Relaxed point defects in Sr2Bi2Se5 (P-3m1)

Each is one defect in a periodic cell, named by the atoms that it adds and removes. Nearby atoms may have rearranged, and its site needn't be the most stable one. Unless it was free, the lattice is the bulk crystal's, which may come from another functional.

One interstitial P atom (Bi14PSe35Sr14, charge +2, atomic moments summing to 0.6 μB), loosely relaxed in r2SCAN+rVV10:
64
Lattice="8.5392 7.3952 0 -2.1348 11.0927 0 0 0 16.909" pbc="T T T"
Se -0.013 7.368 0.006
Sr -0.027 2.41 1.824
Sr 2.111 6.133 1.841
Sr 6.351 6.148 1.826
Sr -0.02 9.857 1.821
Sr 4.242 9.858 1.833
Sr 6.364 13.524 1.831
Sr 2.089 13.543 1.854
Se -0.041 4.838 3.689
Se 4.213 4.894 3.737
Se 2.109 8.62 3.711
Se 6.344 8.584 3.704
Se -0.047 12.294 3.714
Se 4.191 12.318 3.7
Se 6.38 16.014 3.658
Bi 4.387 14.852 5.438
Bi 1.842 3.664 5.625
Bi -0.041 7.282 5.596
Bi 4.228 7.293 5.61
Bi 8.459 7.4 5.559
Bi 1.977 10.834 5.646
Bi 6.207 11.055 5.578
Se 6.415 6.142 7.048
Se 6.394 13.535 7.048
Se -0.216 2.445 7.081
Se 2.064 6.101 7.107
Se -0.11 9.671 7.084
Se 4.187 9.792 7.113
P 1.031 12.898 7.485
Se 2.888 13.992 7.788
Se 0.218 12.467 9.599
Se -0.013 4.95 9.798
Se 2.119 8.649 9.788
Se 6.349 8.603 9.811
Se 6.332 15.989 9.791
Se 4.235 5.085 9.876
Se 4.397 12.225 9.873
Bi 2.141 3.865 11.297
Bi 8.345 7.267 11.312
Bi -0.043 7.432 11.279
Bi 4.193 7.482 11.292
Bi 2.262 11.05 11.32
Bi 6.521 11.04 11.343
Bi 4.266 14.707 11.318
Se 6.489 6.193 13.131
Se 0.036 2.423 13.196
Se 2.11 6.146 13.186
Se 0.001 9.861 13.151
Se 4.243 9.916 13.222
Se 2.144 13.581 13.178
Se 6.395 13.572 13.177
Sr 0.003 12.31 15.041
Sr -0.022 4.901 15.057
Sr 4.26 4.924 15.061
Sr 2.105 8.625 15.061
Sr 6.403 8.641 15.061
Sr 4.252 12.349 15.076
Sr 6.43 16.011 15.068
Se 2.122 3.687 16.89
Se 4.244 7.389 16.88
Se 2.113 11.085 16.899
Se 6.385 11.079 16.9
Se 4.249 14.794 16.9
Se 6.383 18.467 16.884

One interstitial P atom (Bi14PSe35Sr14, charge +4, atomic moments summing to 0.6 μB), relaxed in r2SCAN+rVV10:
64
Lattice="8.5392 7.3952 0 -2.1348 11.0927 0 0 0 16.909" pbc="T T T"
Se 2.133 3.699 0.001
Se 0.002 7.386 0.005
Se 6.397 11.094 0.005
Se 4.275 14.795 0.004
Sr 0 2.465 1.792
Sr 2.154 6.171 1.79
Sr 6.39 6.173 1.791
Sr 4.268 9.842 1.791
Sr -0.003 9.86 1.791
Sr 2.136 13.553 1.795
Sr 6.404 13.558 1.778
Se 4.29 4.917 3.736
Se 2.113 8.616 3.734
Se 6.405 8.646 3.736
Se -0.012 12.323 3.678
Se -0.001 5.001 3.781
Se 4.333 12.296 3.772
Se 6.332 15.973 3.784
Bi 2.22 3.783 5.434
Bi 8.429 7.405 5.437
Bi 2.165 10.998 5.419
Bi 0.065 7.164 5.622
Bi 4.268 7.402 5.635
Bi 6.177 11.142 5.621
Bi 4.437 14.947 5.645
Se 0.197 2.356 7.148
Se 2.173 6.088 7.107
Se 6.454 6.219 7.11
Se 4.196 9.873 7.107
Se 1.975 13.44 7.145
Se 6.423 13.543 7.123
Se 0.005 10.08 7.155
P 0.012 12.327 7.866
Se 0.01 4.974 9.789
Se 4.253 4.951 9.778
Se 2.147 8.629 9.781
Se 6.381 8.607 9.781
Se 4.299 12.288 9.791
Se 6.346 16.012 9.786
Se -0.017 12.328 10.062
Bi 4.263 7.395 11.204
Bi -0.057 7.462 11.276
Bi 6.5 11.106 11.281
Bi 4.238 14.694 11.278
Bi 2.136 3.975 11.398
Bi 8.288 7.241 11.396
Bi 2.371 10.964 11.4
Se 0.002 2.464 13.165
Se 6.397 6.146 13.189
Se 2.129 6.174 13.187
Se 0.006 9.858 13.164
Se 4.285 9.858 13.188
Se 2.136 13.56 13.165
Se 6.408 13.557 13.152
Sr -0.017 4.915 15.04
Sr -0.001 12.323 15.02
Sr 4.269 12.346 15.04
Sr 6.426 16.01 15.04
Sr 4.266 4.912 15.056
Sr 2.123 8.635 15.053
Sr 6.42 8.632 15.051
Se 4.271 7.394 16.884
Se 2.136 11.09 16.907
Se 6.402 18.484 16.907
